Relaxed structures: MoSSe on WSe2

In the stack, the two sheets are strained by up to about 3% to share a cell.

The stack (Mo7S7Se21W7), relaxed in r2SCAN+rVV10:
42
Lattice="8.6578 0 0 4.3289 7.4979 0 0 0 24.101" pbc="T T F"
Se 3.71 0.714 6.988
Se 9.276 1.785 6.987
Se 6.184 2.856 6.988
Se 3.092 3.928 6.988
Se 8.658 4.999 6.988
Se 5.566 6.07 6.988
Se 11.132 7.141 6.988
W 0 0 8.667
W 5.565 1.071 8.667
W 2.474 2.143 8.667
W 8.039 3.212 8.666
W 4.948 4.285 8.667
W 10.513 5.356 8.666
W 7.42 6.428 8.667
Se 3.71 0.715 10.349
Se 9.28 1.785 10.345
Se 6.185 2.853 10.348
Se 3.094 3.93 10.345
Se 8.656 4.998 10.34
Se 5.565 6.068 10.348
Se 11.129 7.143 10.347
Se 5.258 0.885 13.892
Se 8.345 1.956 13.897
Se 2.783 3.023 13.896
Se 5.875 4.099 13.894
Se 8.971 5.17 13.901
Se 12.06 6.237 13.895
Se 6.495 7.312 13.894
Mo 0.31 0.17 15.578
Mo 3.402 1.24 15.579
Mo 6.493 2.313 15.579
Mo 9.586 3.383 15.579
Mo 4.02 4.454 15.578
Mo 7.112 5.526 15.579
Mo 10.206 6.597 15.579
S 5.258 0.883 17.091
S 8.35 1.956 17.092
S 2.783 3.027 17.091
S 5.875 4.098 17.092
S 8.968 5.169 17.091
S 12.06 6.24 17.09
S 6.494 7.31 17.092
